Relaxed surfaces of MgZnB24C4 (Imm2)

Miller indices refer to the conventional cell with roughly a = 5.6 Å, b = 9.8 Å, c = 7.9 Å. A slab's termination, or an adsorbate's site, needn't be the most stable one. Unless it was free, the lattice is the bulk crystal's, which may come from another functional.

A (010) slab (72 B, 12 C, 3 Mg and 3 Zn atoms), relaxed in r2SCAN with the first 30 atoms held:
90
Lattice="5.6134 0 0 0 7.9149 0 0 0 28.1576" pbc="T T F"
Mg 2.807 1.099 12.043
Zn 0 2.778 12.043
B 0 0.142 12.854
B 2.807 3.81 12.855
C 0 4.967 12.905
C 2.807 6.896 12.903
B 2.807 5.4 13.579
B 0 6.474 13.574
B 1.344 4.37 13.651
B 4.27 4.37 13.651
B 1.463 7.502 13.655
B 4.151 7.502 13.655
B 0.902 1.273 13.845
B 4.711 1.273 13.845
B 1.9 2.694 13.849
B 3.713 2.694 13.849
B 1.905 5.23 15.124
B 3.709 5.23 15.124
B 0.907 6.651 15.119
B 4.707 6.651 15.119
B 1.463 0.412 15.317
B 4.151 0.412 15.317
B 1.344 3.544 15.314
B 4.27 3.544 15.314
B 0 1.443 15.389
B 2.807 2.516 15.394
C 2.807 1.009 16.063
C 0 2.938 16.065
B 2.807 4.1 16.115
B 0 7.767 16.114
Zn 1.589 0.493 6.595
Mg 0.035 5.009 7.401
B 0.042 7.703 7.879
C 0.015 2.977 8.142
C 2.79 0.99 8.153
B 2.809 4.098 8.165
B 5.609 1.437 8.625
B 4.152 0.377 8.686
B 2.802 2.491 8.661
B 1.475 0.381 8.835
B 1.323 3.532 8.825
B 4.297 3.525 8.803
B 4.716 6.637 8.945
B 1.904 5.243 8.97
B 3.73 5.238 8.96
B 0.91 6.634 8.995
B 4.703 1.248 10.208
B 0.887 1.263 10.249
B 1.906 2.678 10.273
B 3.705 2.671 10.261
B 4.154 7.495 10.417
B 1.352 4.366 10.467
B 4.272 4.36 10.46
B 2.815 5.406 10.527
B 5.608 6.469 10.512
B 1.452 7.493 10.46
B 5.598 0.134 11.231
B 2.812 3.803 11.226
C 0.002 4.965 11.188
C 2.808 6.895 11.183
Mg 0.001 5.05 16.908
Zn 2.81 6.761 16.958
B 2.807 4.094 17.748
B 0 7.773 17.746
C 2.807 1.026 17.784
C 0 2.936 17.783
B 1.462 0.432 18.511
B 4.152 0.432 18.511
B 0 1.452 18.451
B 2.807 2.514 18.454
B 1.344 3.533 18.516
B 4.27 3.533 18.516
B 1.899 5.223 18.7
B 3.715 5.223 18.7
B 0.908 6.658 18.701
B 4.706 6.658 18.701
B 0.908 1.307 20.013
B 4.706 1.307 20.013
B 1.9 2.657 20.014
B 3.714 2.657 20.014
B 1.333 4.336 20.199
B 4.281 4.336 20.199
B 1.472 7.544 20.181
B 4.142 7.544 20.181
B 2.807 5.387 20.265
B 0 6.491 20.285
C 0 4.98 20.605
C 2.807 6.9 20.58
B 0 0.178 20.851
B 2.807 3.786 20.852

A (100) slab (96 B, 16 C, 4 Mg and 4 Zn atoms), relaxed in r2SCAN with the first 44 atoms held:
120
Lattice="7.9149 0 0 0 9.7657 0 0 0 25.6659" pbc="T T F"
Zn 1.179 0 11.43
B 3.815 0.811 11.43
C 6.906 0.862 11.43
B 5.399 1.531 11.43
B 2.515 3.347 11.43
C 1.019 4.023 11.43
B 4.105 4.071 11.43
Mg 6.816 4.883 11.43
C 1.019 5.743 11.43
B 4.105 5.695 11.43
B 2.515 6.419 11.43
B 5.399 8.234 11.43
C 6.906 8.903 11.43
B 3.815 8.955 11.43
B 2.685 1.802 12.332
B 5.221 3.076 12.336
B 5.221 6.689 12.336
B 2.685 7.964 12.332
B 7.503 1.608 12.773
B 0.413 3.271 12.773
B 0.413 6.495 12.773
B 7.503 8.157 12.773
B 4.371 1.612 12.892
B 3.545 3.274 12.892
B 3.545 6.491 12.892
B 4.371 8.154 12.892
B 1.264 1.806 13.33
B 6.642 3.081 13.334
B 6.642 6.685 13.334
B 1.264 7.959 13.33
Mg 2.859 0 14.236
B 0.148 0.812 14.236
C 4.977 0.86 14.236
B 6.472 1.536 14.236
B 1.441 3.352 14.236
C 2.948 4.02 14.236
B 7.773 4.072 14.236
Zn 5.137 4.883 14.236
C 2.948 5.745 14.236
B 7.773 5.694 14.236
B 1.441 6.414 14.236
B 6.472 8.229 14.236
C 4.977 8.905 14.236
B 0.148 8.954 14.236
Zn 5.524 4.883 7.235
B 7.553 1.749 7.318
B 7.553 8.017 7.318
B 0.349 3.156 7.352
B 0.349 6.61 7.352
B 1.236 1.836 7.713
B 6.575 3.118 7.699
B 6.575 6.648 7.699
B 1.236 7.93 7.713
Mg 2.835 0 8.477
B 0.138 0.8 8.619
B 6.406 1.539 8.56
B 1.479 3.374 8.588
B 7.738 4.085 8.649
B 7.738 5.681 8.649
B 1.479 6.392 8.588
B 6.406 8.227 8.56
B 0.138 8.966 8.619
C 5.118 0.694 8.916
C 2.78 4.193 8.928
C 2.78 5.573 8.928
C 5.118 9.071 8.916
B 1.288 1.796 9.522
B 6.629 3.073 9.533
B 6.629 6.693 9.533
B 1.288 7.97 9.522
B 4.339 1.623 9.978
B 3.579 3.29 9.966
B 3.579 6.476 9.966
B 4.339 8.143 9.978
B 7.506 1.624 10.073
B 0.4 3.25 10.08
B 0.4 6.515 10.08
B 7.506 8.142 10.073
B 2.686 1.799 10.532
B 5.233 3.078 10.525
B 5.233 6.688 10.525
B 2.686 7.967 10.532
B 1.276 1.805 15.14
B 6.643 3.084 15.134
B 6.643 6.682 15.134
B 1.276 7.961 15.14
B 4.357 1.632 15.586
B 3.549 3.259 15.593
B 3.549 6.507 15.593
B 4.357 8.133 15.586
B 7.536 1.593 15.7
B 0.382 3.26 15.688
B 0.382 6.505 15.688
B 7.536 8.173 15.7
B 2.672 1.81 16.133
B 5.245 3.087 16.144
B 5.245 6.679 16.144
B 2.672 7.956 16.133
C 6.738 0.69 16.738
C 1.16 4.188 16.749
C 1.16 5.577 16.749
C 6.738 9.076 16.738
B 3.781 0.798 17.017
B 4.095 4.083 17.047
B 4.095 5.683 17.047
B 3.781 8.968 17.017
B 5.437 1.509 17.078
B 2.449 3.344 17.106
B 2.449 6.422 17.106
B 5.437 8.256 17.078
Mg 6.792 4.883 17.189
B 2.617 1.765 17.967
B 5.194 3.047 17.953
B 5.194 6.719 17.953
B 2.617 8 17.967
B 4.307 1.727 18.314
B 3.596 3.134 18.347
B 3.596 6.632 18.347
B 4.307 8.038 18.314
Zn 1.567 0 18.431

A (101) slab (72 B, 12 C, 3 Mg and 3 Zn atoms), relaxed in r2SCAN with the first 30 atoms held:
90
Lattice="6.8834 0 0 -0.044 6.8833 0 0 0 26.8828" pbc="T T F"
C 3.472 2.273 11.739
C 2.251 3.486 11.739
Zn 6.373 6.414 11.831
B 6.372 2.042 11.966
B 6.051 3.808 12.007
B 3.769 6.075 12.007
B 2.001 6.385 11.966
B 3.108 0.841 12.484
B 0.821 3.114 12.484
B 4.811 2.662 12.604
B 2.631 4.828 12.604
B 4.409 0.073 13.43
B 1.624 0.484 13.356
B 5.637 1.302 13.438
B 0.474 1.627 13.356
B 0.045 4.41 13.43
B 1.265 5.645 13.438
B 5.212 4.093 13.524
B 4.059 5.238 13.524
B 3.046 0.893 14.272
B 0.873 3.051 14.272
B 4.858 2.607 14.393
B 2.576 4.875 14.393
B 6.512 1.913 14.871
B 6.189 3.666 14.909
B 3.626 6.212 14.909
B 1.871 6.524 14.871
C 3.438 2.236 15.144
C 2.214 3.452 15.144
Mg 6.194 6.234 15.092
Zn 2.773 2.791 6.333
B 4.248 1.791 7.342
B 1.763 4.26 7.342
C 5.611 4.681 7.529
C 4.645 5.641 7.529
B 5.872 1.621 7.628
B 1.584 5.883 7.628
B 5.316 3.183 7.92
B 3.149 5.336 7.92
B 4.941 0.25 7.982
B 0.219 4.942 7.982
B 3.866 2.74 8.805
B 2.715 3.884 8.805
B 6.409 0.681 8.917
B 3.601 1.024 8.866
B 6.686 2.415 8.883
B 1.001 3.607 8.866
B 0.64 6.413 8.917
B 2.372 6.701 8.883
B 5.308 3.192 9.72
B 3.158 5.329 9.72
B 4.916 0.285 9.821
B 0.254 4.918 9.821
B 5.968 1.623 10.337
B 4.216 1.914 10.291
B 1.887 4.228 10.291
B 1.585 5.978 10.337
Mg 1.696 1.707 10.358
C 5.717 4.545 10.569
C 4.509 5.746 10.569
C 6.842 1.169 16.31
C 1.126 6.849 16.31
B 3.774 1.49 16.571
B 1.465 3.783 16.571
Zn 4.023 4.049 16.604
B 6.598 4.081 16.552
B 4.039 6.624 16.552
B 5.414 0.791 17.057
B 0.757 5.419 17.057
B 2.503 0.367 17.154
B 0.351 2.506 17.154
B 4.655 2.101 18.006
B 5.877 3.302 18.003
B 2.071 4.669 18.006
B 6.152 5.033 17.957
B 3.264 5.898 18.003
B 4.994 6.184 17.957
B 2.931 1.811 18.075
B 1.792 2.942 18.075
B 5.454 0.716 18.908
B 0.681 5.459 18.908
B 2.539 0.343 18.952
B 0.327 2.541 18.952
C 1.025 0.065 19.342
C 0.058 1.025 19.342
B 3.905 1.303 19.373
B 1.278 3.913 19.373
B 6.529 4.115 19.449
B 4.073 6.556 19.449
Mg 4.231 4.258 19.915

A (101) slab (72 B, 12 C, 3 Mg and 3 Zn atoms), relaxed in r2SCAN with the first 30 atoms held:
90
Lattice="6.8834 0 0 -0.044 6.8833 0 0 0 26.8828" pbc="T T F"
C 3.472 2.273 11.739
C 2.251 3.486 11.739
Zn 6.373 6.414 11.831
B 6.372 2.042 11.966
B 6.051 3.808 12.007
B 3.769 6.075 12.007
B 2.001 6.385 11.966
B 3.108 0.841 12.484
B 0.821 3.114 12.484
B 4.811 2.662 12.604
B 2.631 4.828 12.604
B 4.409 0.073 13.43
B 1.624 0.484 13.356
B 5.637 1.302 13.438
B 0.474 1.627 13.356
B 0.045 4.41 13.43
B 1.265 5.645 13.438
B 5.212 4.093 13.524
B 4.059 5.238 13.524
B 3.046 0.893 14.272
B 0.873 3.051 14.272
B 4.858 2.607 14.393
B 2.576 4.875 14.393
B 6.512 1.913 14.871
B 6.189 3.666 14.909
B 3.626 6.212 14.909
B 1.871 6.524 14.871
C 3.438 2.236 15.144
C 2.214 3.452 15.144
Mg 6.194 6.234 15.092
Zn 2.773 2.79 6.332
B 4.248 1.791 7.341
B 1.764 4.259 7.341
C 5.611 4.681 7.528
C 4.645 5.641 7.528
B 5.872 1.621 7.628
B 1.584 5.882 7.628
B 5.316 3.182 7.92
B 3.148 5.336 7.92
B 4.94 0.25 7.981
B 0.219 4.942 7.981
B 3.866 2.739 8.804
B 2.715 3.883 8.804
B 6.409 0.681 8.917
B 3.6 1.024 8.865
B 6.685 2.414 8.883
B 1.001 3.607 8.865
B 0.64 6.413 8.917
B 2.371 6.701 8.883
B 5.308 3.192 9.72
B 3.158 5.328 9.72
B 4.916 0.285 9.82
B 0.254 4.917 9.82
B 5.967 1.623 10.337
B 4.216 1.914 10.291
B 1.887 4.228 10.291
B 1.585 5.978 10.337
Mg 1.697 1.708 10.358
C 5.717 4.545 10.568
C 4.508 5.745 10.568
C 6.845 1.173 16.314
C 1.129 6.853 16.314
B 6.6 4.083 16.546
B 4.04 6.626 16.546
B 3.776 1.489 16.576
B 1.465 3.786 16.576
Zn 4.037 4.063 16.565
B 5.415 0.796 17.054
B 0.762 5.42 17.054
B 2.512 0.368 17.159
B 0.352 2.515 17.159
B 6.156 5.047 17.941
B 5.007 6.188 17.941
B 4.656 2.099 18.01
B 5.872 3.315 18.008
B 2.07 4.67 18.01
B 3.277 5.893 18.008
B 2.931 1.813 18.077
B 1.794 2.943 18.077
B 5.453 0.725 18.902
B 0.691 5.457 18.902
B 2.551 0.352 18.968
B 0.336 2.553 18.968
C 1.029 0.071 19.341
C 0.064 1.029 19.341
B 3.908 1.345 19.431
B 1.32 3.916 19.431
B 6.543 4.138 19.411
B 4.096 6.569 19.411
Mg 3.978 4.004 19.826

A (011) slab (48 B, 8 C, 2 Mg and 2 Zn atoms), relaxed in r2SCAN with the first 21 atoms held:
60
Lattice="5.6134 0 0 2.8067 6.2852 0 0 0 26.6533" pbc="T T F"
B 2.807 2.774 11.402
B 2.807 5.561 11.997
C 2.807 1.306 12.152
B 5.613 2.102 12.239
B 1.9 4.086 12.238
B 3.713 4.086 12.238
B 5.613 0.538 13.019
B 1.463 1.509 13.086
B 4.151 1.509 13.086
B 4.711 3.195 13.344
B 6.516 3.195 13.344
Zn 5.613 5.543 13.309
B 0.907 0.608 14.512
B 4.707 0.608 14.512
Mg 2.807 4.485 14.614
B 1.463 2.281 14.773
B 4.151 2.281 14.773
B 5.613 3.253 14.846
B 5.613 1.696 15.623
B 4.711 5.994 15.613
B 6.516 5.994 15.613
Zn 2.807 6.098 7.476
B 4.738 5.573 8.341
B 6.489 5.573 8.341
Mg 5.613 3.278 8.537
B 1.392 1.001 8.721
B 4.222 1.001 8.721
B 2.807 1.913 8.72
B 2.807 0.34 9.448
B 3.72 4.711 9.467
B 7.507 4.711 9.467
C 5.613 1.209 9.608
B 2.807 3.252 9.665
B 2.807 6.003 10.331
C 5.613 2.538 10.666
B 4.266 3.498 10.662
B 6.961 3.498 10.662
B 4.27 5.304 11.072
B 6.956 5.304 11.072
C 5.613 6.244 11.116
C 2.807 2.48 15.706
B 5.613 4.513 15.854
B 2.807 1.028 16.51
C 2.807 3.851 16.665
B 4.147 4.796 16.776
B 7.08 4.796 16.776
C 5.613 1.236 17.211
B 1.315 0.284 17.264
B 4.299 0.284 17.264
B 5.613 4.087 17.533
C 5.613 2.486 18.211
B 2.807 3.493 18.191
B 2.807 0.49 18.273
B 4.723 5.302 18.442
B 6.503 5.302 18.442
B 2.807 1.994 18.744
B 4.336 2.987 18.915
B 6.89 2.987 18.915
B 2.012 4.467 19.464
B 3.601 4.467 19.464
